Relaxed surfaces of Ta6V3Ni3C2 (Imm2)

Miller indices refer to the conventional cell with roughly a = 8.1 Å, b = 8.2 Å, c = 11.5 Å. A slab's termination, or an adsorbate's site, needn't be the most stable one. Unless it was free, the lattice is the bulk crystal's, which may come from another functional.

A (101) slab with H added as an adsorbate (C8HNi12Ta24V12), relaxed in RPBE with the first 39 atoms held:
57
Lattice="-4.1057 7.1076 0 -4.1057 -7.1076 0 0 0 26.7445" pbc="T T F"
Ni -5.452 4.567 6.317
Ni -2.759 4.567 6.317
Ni -4.106 6.852 6.332
Ta -4.106 -2.212 6.443
Ta -6.529 1.957 6.493
Ta -1.682 1.957 6.493
Ni -4.106 0.522 6.867
C -4.106 -4.132 7.412
V -4.106 2.989 7.533
V -6.158 -0.658 7.593
V -2.054 -0.658 7.593
Ni -4.106 5.309 8.438
Ta -4.106 -5.953 8.776
Ta -5.661 -3.252 8.779
Ta -2.551 -3.252 8.779
V -5.436 1.346 8.935
V -2.775 1.346 8.935
Ni -4.106 -0.922 8.97
Ta -6.657 -0.866 10.49
Ta -1.555 -0.866 10.49
Ta -4.106 3.486 10.452
C -4.106 -6.501 10.921
C -6.154 -2.957 10.921
C -2.058 -2.957 10.921
V -4.106 0.555 10.969
Ta -4.106 -2.386 11.323
Ta -6.657 2.071 11.35
Ta -1.555 2.071 11.35
Ni -5.389 -0.135 12.911
Ni -2.822 -0.135 12.911
Ni -4.106 2.132 12.895
Ta -6.657 -2.66 13.034
Ta -1.555 -2.66 13.034
Ta -4.106 7.097 12.998
Ni -4.106 -4.148 13.519
V -4.106 -1.732 14.213
V -6.172 1.735 14.229
V -2.039 1.735 14.229
C -4.106 5.348 14.278
Ni -4.109 0.624 15.069
Ta -6.635 -0.852 15.487
Ta -1.576 -0.85 15.486
Ta -4.098 3.513 15.479
Ni -4.098 -5.637 15.635
V -5.414 -3.389 15.697
V -2.795 -3.384 15.688
Ta -4.107 -1.207 17.112
Ta -5.638 1.535 17.133
Ta -2.536 1.525 17.164
C -2.102 -0.558 17.716
C -6.128 -0.527 17.723
V -4.088 -4.113 17.756
C -4.091 2.929 17.775
Ta -6.695 -2.612 17.915
Ta -1.52 -2.626 17.91
Ta -4.105 7.103 17.86
H -1.01 1.641 18.556

A (101) slab with H added as an adsorbate (C8HNi12Ta24V12), relaxed in RPBE with the first 39 atoms held:
57
Lattice="-4.1057 7.1076 0 -4.1057 -7.1076 0 0 0 26.7445" pbc="T T F"
Ni -5.452 4.567 6.317
Ni -2.759 4.567 6.317
Ni -4.106 6.852 6.332
Ta -4.106 -2.212 6.443
Ta -6.529 1.957 6.493
Ta -1.682 1.957 6.493
Ni -4.106 0.522 6.867
C -4.106 -4.132 7.412
V -4.106 2.989 7.533
V -6.158 -0.658 7.593
V -2.054 -0.658 7.593
Ni -4.106 5.309 8.438
Ta -4.106 -5.953 8.776
Ta -5.661 -3.252 8.779
Ta -2.551 -3.252 8.779
V -5.436 1.346 8.935
V -2.775 1.346 8.935
Ni -4.106 -0.922 8.97
Ta -6.657 -0.866 10.49
Ta -1.555 -0.866 10.49
Ta -4.106 3.486 10.452
C -4.106 -6.501 10.921
C -6.154 -2.957 10.921
C -2.058 -2.957 10.921
V -4.106 0.555 10.969
Ta -4.106 -2.386 11.323
Ta -6.657 2.071 11.35
Ta -1.555 2.071 11.35
Ni -5.389 -0.135 12.911
Ni -2.822 -0.135 12.911
Ni -4.106 2.132 12.895
Ta -6.657 -2.66 13.034
Ta -1.555 -2.66 13.034
Ta -4.106 7.097 12.998
Ni -4.106 -4.148 13.519
V -4.106 -1.732 14.213
V -6.172 1.735 14.229
V -2.039 1.735 14.229
C -4.106 5.348 14.278
Ni -4.105 0.618 15.072
Ta -1.559 -0.86 15.506
Ta -6.635 -0.847 15.485
Ta -4.11 3.506 15.463
Ni -4.109 -5.625 15.658
V -5.425 -3.378 15.694
V -2.812 -3.383 15.708
Ta -4.104 -1.187 17.115
Ta -5.65 1.535 17.129
Ta -2.58 1.522 17.125
C -6.12 -0.526 17.718
C -2.103 -0.52 17.738
V -4.14 -4.128 17.797
C -4.109 2.936 17.755
Ta -6.668 -2.63 17.94
Ta -1.529 -2.617 17.903
Ta -4.105 7.089 17.87
H -5.344 -3.472 19.04

A (101) slab with H added as an adsorbate (C8HNi12Ta24V12), relaxed in RPBE with the first 39 atoms held:
57
Lattice="-4.1057 7.1076 0 -4.1057 -7.1076 0 0 0 26.7445" pbc="T T F"
Ni -5.452 4.567 6.317
Ni -2.759 4.567 6.317
Ni -4.106 6.852 6.332
Ta -4.106 -2.212 6.443
Ta -6.529 1.957 6.493
Ta -1.682 1.957 6.493
Ni -4.106 0.522 6.867
C -4.106 -4.132 7.412
V -4.106 2.989 7.533
V -6.158 -0.658 7.593
V -2.054 -0.658 7.593
Ni -4.106 5.309 8.438
Ta -4.106 -5.953 8.776
Ta -5.661 -3.252 8.779
Ta -2.551 -3.252 8.779
V -5.436 1.346 8.935
V -2.775 1.346 8.935
Ni -4.106 -0.922 8.97
Ta -6.657 -0.866 10.49
Ta -1.555 -0.866 10.49
Ta -4.106 3.486 10.452
C -4.106 -6.501 10.921
C -6.154 -2.957 10.921
C -2.058 -2.957 10.921
V -4.106 0.555 10.969
Ta -4.106 -2.386 11.323
Ta -6.657 2.071 11.35
Ta -1.555 2.071 11.35
Ni -5.389 -0.135 12.911
Ni -2.822 -0.135 12.911
Ni -4.106 2.132 12.895
Ta -6.657 -2.66 13.034
Ta -1.555 -2.66 13.034
Ta -4.106 7.097 12.998
Ni -4.106 -4.148 13.519
V -4.106 -1.732 14.213
V -6.172 1.735 14.229
V -2.039 1.735 14.229
C -4.106 5.348 14.278
Ni -4.106 0.621 15.075
Ta -6.639 -0.853 15.49
Ta -1.573 -0.853 15.49
Ta -4.106 3.513 15.474
Ni -4.106 -5.609 15.64
V -5.422 -3.38 15.692
V -2.789 -3.38 15.693
Ta -4.106 -1.224 17.114
Ta -5.653 1.536 17.128
Ta -2.558 1.536 17.128
V -4.105 -4.141 17.716
C -6.101 -0.527 17.719
C -2.11 -0.527 17.719
C -4.106 2.92 17.775
Ta -4.106 7.058 17.846
Ta -6.674 -2.632 17.939
Ta -1.537 -2.632 17.939
H -4.105 5.366 18.952
